Relaxed structures from a DFT study of an 8-layer stack of WSe2 in AbA BcB CaC AbA BcB CaC AbA BcB stacking; sites lettered from the bottom, anions in capitals

They can include metastable forms, forms that only their symmetry keeps from distorting, and reference structures, such as a clean host or a free molecule. Many lattices were held, and may come from another functional.

A free-standing sheet (16 Se and 8 W atoms), relaxed in r2SCAN+rVV10:
24
Lattice="2.8606 -1.6516 0 2.8606 1.6516 0 0 0 64" pbc="T T F"
Se 0 0 7.206
W 1.907 0 8.873
Se 0 0 10.541
Se 1.907 0 13.821
W 3.814 0 15.488
Se 1.907 0 17.157
Se 3.814 0 20.428
W 0 0 22.095
Se 3.814 0 23.763
Se 0 0 27.031
W 1.907 0 28.698
Se 0 0 30.366
Se 1.907 0 33.634
W 3.814 0 35.301
Se 1.907 0 36.969
Se 3.814 0 40.237
W 0 0 41.904
Se 3.814 0 43.572
Se 0 0 46.844
W 1.907 0 48.511
Se 0 0 50.179
Se 1.907 0 53.46
W 3.814 0 55.127
Se 1.907 0 56.794

A free-standing sheet (16 Se and 8 W atoms), relaxed in rev-vdW-DF2:
24
Lattice="2.857 -1.6495 0 2.857 1.6495 0 0 0 64" pbc="T T F"
Se 0 0 7.355
W 1.905 0 9.041
Se 0 0 10.73
Se 1.905 0 13.912
W 3.809 0 15.599
Se 1.905 0 17.288
Se 3.809 0 20.471
W 0 0 22.158
Se 3.809 0 23.847
Se 0 0 27.031
W 1.905 0 28.718
Se 0 0 30.407
Se 1.905 0 33.593
W 3.809 0 35.28
Se 1.905 0 36.969
Se 3.809 0 40.154
W 0 0 41.841
Se 3.809 0 43.53
Se 0 0 46.713
W 1.905 0 48.4
Se 0 0 50.089
Se 1.905 0 53.271
W 3.809 0 54.958
Se 1.905 0 56.645

A free-standing sheet (16 Se and 8 W atoms), relaxed in optB86b-vdW:
24
Lattice="2.855 -1.6483 0 2.855 1.6483 0 0 0 64" pbc="T T F"
Se 0 0 7.299
W 1.903 0 8.986
Se 0 0 10.675
Se 1.903 0 13.873
W 3.807 0 15.561
Se 1.903 0 17.25
Se 3.807 0 20.448
W 0 0 22.136
Se 3.807 0 23.825
Se 0 0 27.023
W 1.903 0 28.711
Se 0 0 30.4
Se 1.903 0 33.6
W 3.807 0 35.288
Se 1.903 0 36.977
Se 3.807 0 40.175
W 0 0 41.863
Se 3.807 0 43.553
Se 0 0 46.75
W 1.903 0 48.438
Se 0 0 50.127
Se 1.903 0 53.325
W 3.807 0 55.014
Se 1.903 0 56.701

A free-standing sheet (16 Se and 8 W atoms), relaxed in LDA:
24
Lattice="2.8167 -1.6262 0 2.8167 1.6262 0 0 0 64" pbc="T T F"
Se 0 0 7.823
W 1.878 0 9.493
Se 0 0 11.167
Se 1.878 0 14.247
W 3.756 0 15.919
Se 1.878 0 17.592
Se 3.756 0 20.679
W 0 0 22.35
Se 3.756 0 24.024
Se 0 0 27.111
W 1.878 0 28.783
Se 0 0 30.456
Se 1.878 0 33.545
W 3.756 0 35.216
Se 1.878 0 36.89
Se 3.756 0 39.977
W 0 0 41.648
Se 3.756 0 43.322
Se 0 0 46.408
W 1.878 0 48.079
Se 0 0 49.753
Se 1.878 0 52.834
W 3.756 0 54.506
Se 1.878 0 56.177
